Relaxed structures: F-43m InSb(110) on R-3c Al2O3(01-12)

3 cells of InSb(110) on 4 of Al2O3(01-12), with [1-10] along [2-1-10]; the film is strained by +4.5% and +2.9% in the plane and −2.6% along its normal. The learned potential PET-MAD placed the film on the substrate, for up to three pairs of terminations. DFT then relaxed up to 6 Å on each side of the interface, with the rest of the substrate held and the rest of the film rigid, and the same atoms of each slab alone.

The interface (80 Al, 30 In, 120 O and 30 Sb atoms), relaxed in r2SCAN+rVV10:
260
Lattice="4.7491 0 0 0 20.4581 0 0 0 51.84" pbc="T T F"
O 3.141 1.017 6.639
O 3.983 3.575 6.641
O 3.141 6.132 6.639
O 3.983 8.689 6.641
O 3.141 11.246 6.639
O 3.983 13.803 6.641
O 3.141 16.361 6.639
O 3.983 18.918 6.641
Al 4.614 0.123 7.048
Al 2.51 2.68 7.048
Al 4.614 5.237 7.048
Al 2.51 7.795 7.048
Al 4.614 10.352 7.048
Al 2.51 12.909 7.048
Al 4.614 15.466 7.048
Al 2.51 18.024 7.048
O 0.93 1.597 7.554
O 1.445 4.154 7.554
O 0.93 6.712 7.554
O 1.445 9.268 7.554
O 0.93 11.826 7.554
O 1.445 14.383 7.554
O 0.93 16.941 7.554
O 1.445 19.497 7.554
Al 2.357 0.474 8.329
Al 0.019 3.032 8.33
Al 2.357 5.589 8.329
Al 0.019 8.146 8.33
Al 2.357 10.703 8.329
Al 0.019 13.261 8.33
Al 2.357 15.818 8.329
Al 0.019 18.375 8.33
O 3.11 2.291 8.778
O 4.014 4.849 8.779
O 3.11 7.406 8.778
O 4.014 9.964 8.779
O 3.11 12.521 8.778
O 4.014 15.078 8.779
O 3.11 17.635 8.778
O 4.014 20.193 8.779
O 1.638 0.562 10.055
O 0.736 3.118 10.056
O 1.638 5.676 10.055
O 0.736 8.232 10.056
O 1.638 10.791 10.055
O 0.736 13.347 10.056
O 1.638 15.905 10.055
O 0.736 18.461 10.056
Al 2.376 2.348 10.441
Al 4.748 4.905 10.442
Al 2.376 7.463 10.441
Al 4.748 10.02 10.442
Al 2.376 12.577 10.441
Al 4.748 15.134 10.442
Al 2.376 17.692 10.441
Al 4.748 20.249 10.442
O 3.829 1.233 11.149
O 3.295 3.791 11.149
O 3.829 6.348 11.149
O 3.295 8.905 11.149
O 3.829 11.462 11.149
O 3.295 14.02 11.149
O 3.829 16.577 11.149
O 3.295 19.134 11.149
Al 2.375 0.119 11.857
Al 0 2.676 11.857
Al 2.375 5.233 11.857
Al 0 7.79 11.857
Al 2.375 10.348 11.857
Al 0 12.905 11.857
Al 2.375 15.462 11.857
Al 0 18.019 11.857
O 1.647 1.909 12.212
O 0.727 4.466 12.212
O 1.647 7.023 12.212
O 0.727 9.58 12.212
O 1.647 12.138 12.212
O 0.727 14.695 12.212
O 1.647 17.252 12.212
O 0.727 19.809 12.212
O 3.102 0.206 13.558
O 4.022 2.763 13.558
O 3.102 5.32 13.558
O 4.022 7.878 13.558
O 3.102 10.435 13.558
O 4.022 12.992 13.558
O 3.102 15.549 13.558
O 4.022 18.107 13.558
Al 2.375 1.996 13.913
Al 0 4.553 13.913
Al 2.375 7.11 13.913
Al 0 9.668 13.913
Al 2.375 12.225 13.913
Al 0 14.782 13.913
Al 2.375 17.339 13.913
Al 0 19.897 13.913
O 0.92 0.881 14.621
O 1.454 3.438 14.621
O 0.92 5.995 14.621
O 1.454 8.553 14.621
O 0.92 11.11 14.621
O 1.454 13.667 14.621
O 0.92 16.225 14.621
O 1.454 18.782 14.621
Al 0 2.323 15.329
Al 2.375 4.881 15.329
Al 0 7.438 15.329
Al 2.375 9.995 15.329
Al 0 12.552 15.329
Al 2.375 15.11 15.329
Al 0 17.667 15.329
Al 2.375 20.224 15.329
O 3.102 1.556 15.684
O 4.022 4.114 15.684
O 3.102 6.671 15.684
O 4.022 9.228 15.684
O 3.102 11.785 15.684
O 4.022 14.343 15.684
O 3.102 16.9 15.684
O 4.022 19.457 15.684
O 0.727 2.411 17.029
O 1.647 4.968 17.029
O 0.727 7.525 17.029
O 1.647 10.082 17.029
O 0.727 12.64 17.029
O 1.647 15.197 17.029
O 0.727 17.754 17.029
O 1.647 20.311 17.029
Al 2.375 1.643 17.385
Al 0 4.201 17.385
Al 2.375 6.758 17.385
Al 0 9.315 17.385
Al 2.375 11.873 17.385
Al 0 14.43 17.385
Al 2.375 16.987 17.385
Al 0 19.544 17.385
O 3.832 0.526 18.093
O 3.291 3.08 18.084
O 3.823 5.643 18.074
O 3.288 8.203 18.085
O 3.826 10.754 18.084
O 3.297 13.312 18.073
O 3.836 15.876 18.083
O 3.302 18.43 18.089
Al 0.002 1.967 18.811
Al 2.366 4.525 18.78
Al 4.74 7.087 18.788
Al 2.369 9.641 18.809
Al 0 12.193 18.784
Al 2.376 14.752 18.785
Al 0.005 17.313 18.805
Al 2.385 19.872 18.802
O 1.65 1.192 19.195
O 0.721 3.759 19.169
O 1.627 6.311 19.169
O 0.719 8.878 19.184
O 1.642 11.43 19.175
O 0.738 13.975 19.167
O 1.656 16.555 19.174
O 0.747 19.101 19.178
O 3.088 4.588 20.448
O 3.986 7.135 20.442
O 3.126 14.8 20.431
O 4.024 2.04 20.498
O 3.084 9.727 20.509
O 4.017 12.24 20.459
O 4.04 17.411 20.507
O 3.129 19.904 20.487
Al 2.38 1.302 20.919
Al 4.729 3.821 20.883
Al 2.338 6.418 20.878
Al 4.731 8.971 20.912
Al 2.367 11.483 20.89
Al 0.018 14.083 20.875
Al 2.389 16.633 20.898
Al 0.038 19.166 20.883
O 1.423 2.743 21.61
O 1.407 7.819 21.619
O 0.96 15.49 21.567
O 0.928 0.137 21.678
O 0.892 5.272 21.66
O 0.94 10.417 21.653
O 1.471 12.932 21.668
O 1.428 18.079 21.683
Al 2.425 4.221 22.148
Al 4.599 6.759 22.172
Al 4.668 11.899 22.165
Al 2.502 14.423 22.177
Al 2.481 19.559 22.203
Al 4.679 1.628 22.334
Al 2.414 9.262 22.335
Al 4.706 16.913 22.291
O 3.155 16.08 22.532
O 3.139 0.759 22.596
O 3.918 3.356 22.622
O 3.112 5.865 22.598
O 3.962 8.413 22.567
O 4.003 13.547 22.576
O 3.211 10.995 22.711
O 3.894 18.605 22.798
Sb 1.242 2.26 24.796
Sb 1.176 9.333 24.845
Sb 1.098 16.388 24.837
In 3.684 3.791 25.043
In 3.49 17.886 25.022
In 3.499 10.845 25.067
Sb 3.543 5.981 26.936
Sb 3.513 12.946 26.987
In 1.119 14.585 27.018
In 1.175 7.632 27.078
Sb 3.577 19.768 27.105
In 1.212 0.844 27.187
Sb 1.173 2.668 29.29
In 3.549 4.322 29.29
Sb 1.173 9.488 29.29
In 3.549 11.141 29.29
Sb 1.173 16.307 29.29
In 3.549 17.96 29.29
In 1.175 0.912 31.537
Sb 3.548 6.078 31.538
In 1.175 7.731 31.537
Sb 3.548 12.898 31.538
In 1.175 14.551 31.537
Sb 3.548 19.717 31.538
Sb 1.173 2.668 33.785
In 3.549 4.322 33.784
Sb 1.173 9.488 33.785
In 3.549 11.141 33.784
Sb 1.173 16.307 33.785
In 3.549 17.96 33.784
In 1.175 0.912 36.032
Sb 3.548 6.078 36.032
In 1.175 7.731 36.032
Sb 3.548 12.898 36.032
In 1.175 14.551 36.032
Sb 3.548 19.717 36.032
Sb 1.173 2.668 38.279
In 3.549 4.322 38.279
Sb 1.173 9.488 38.279
In 3.549 11.141 38.279
Sb 1.173 16.307 38.279
In 3.549 17.96 38.279
In 1.175 0.912 40.526
Sb 3.548 6.078 40.527
In 1.175 7.731 40.526
Sb 3.548 12.898 40.527
In 1.175 14.551 40.526
Sb 3.548 19.717 40.527
Sb 1.178 2.723 42.755
In 3.556 4.358 42.819
Sb 1.178 9.543 42.755
In 3.556 11.177 42.819
Sb 1.178 16.362 42.755
In 3.556 17.997 42.819
In 1.166 0.45 44.411
In 1.166 7.269 44.411
In 1.166 14.089 44.411
Sb 3.54 5.931 45.21
Sb 3.54 12.75 45.21
Sb 3.54 19.57 45.21

The strained slab of F-43m InSb(110) alone (30 In and 30 Sb atoms), relaxed in r2SCAN+rVV10:
60
Lattice="4.7491 0 0 0 20.4581 0 0 0 34.56" pbc="T T F"
Sb 1.162 2.465 6.957
Sb 1.161 9.285 6.956
Sb 1.161 16.104 6.955
In 3.536 3.809 7.765
In 3.535 10.629 7.764
In 3.535 17.448 7.762
In 1.166 0.914 9.351
Sb 3.54 6.086 9.427
In 1.166 7.735 9.351
Sb 3.54 12.906 9.427
In 1.166 14.555 9.35
Sb 3.54 19.724 9.426
Sb 1.165 2.622 11.662
In 3.541 4.275 11.662
Sb 1.165 9.441 11.662
In 3.541 11.095 11.662
Sb 1.165 16.261 11.662
In 3.541 17.914 11.662
In 1.167 0.866 13.909
Sb 3.54 6.032 13.909
In 1.167 7.685 13.909
Sb 3.54 12.851 13.909
In 1.167 14.504 13.909
Sb 3.54 19.67 13.909
Sb 1.165 2.622 16.157
In 3.541 4.275 16.156
Sb 1.165 9.441 16.157
In 3.541 11.095 16.156
Sb 1.165 16.261 16.157
In 3.541 17.914 16.156
In 1.167 0.866 18.403
Sb 3.54 6.032 18.404
In 1.167 7.685 18.403
Sb 3.54 12.851 18.404
In 1.167 14.504 18.403
Sb 3.54 19.67 18.404
Sb 1.165 2.622 20.651
In 3.541 4.275 20.651
Sb 1.165 9.441 20.651
In 3.541 11.095 20.651
Sb 1.165 16.261 20.651
In 3.541 17.914 20.651
In 1.167 0.866 22.898
Sb 3.54 6.032 22.898
In 1.167 7.685 22.898
Sb 3.54 12.851 22.898
In 1.167 14.504 22.898
Sb 3.54 19.67 22.898
Sb 1.169 2.677 25.127
Sb 1.169 9.496 25.127
Sb 1.169 16.316 25.127
In 3.548 4.311 25.191
In 3.548 11.131 25.191
In 3.548 17.95 25.191
In 1.157 0.404 26.782
In 1.157 7.223 26.782
In 1.157 14.042 26.782
Sb 3.532 5.885 27.582
Sb 3.532 12.704 27.582
Sb 3.532 19.523 27.582
